Relaxed surfaces of CsGaBi (P4/nmm)

Miller indices refer to the conventional cell with roughly a = 5.3 Å, c = 8.6 Å. A slab's termination, or an adsorbate's site, needn't be the most stable one. Unless it was free, the lattice is the bulk crystal's, which may come from another functional.

A (001) slab (4 Bi, 4 Cs and 4 Ga atoms), relaxed in r2SCAN+rVV10:
12
Lattice="5.208 0 0 0 5.208 0 0 0 30.2422" pbc="T T F"
Cs 1.302 1.302 8.188
Bi 3.906 3.906 9.549
Ga 3.906 1.302 10.949
Ga 1.302 3.906 10.949
Bi 1.302 1.302 12.339
Cs 3.906 3.906 13.722
Cs 1.302 1.302 16.52
Bi 3.906 3.906 17.903
Ga 3.906 1.302 19.293
Ga 1.302 3.906 19.293
Bi 1.302 1.302 20.693
Cs 3.906 3.906 22.054
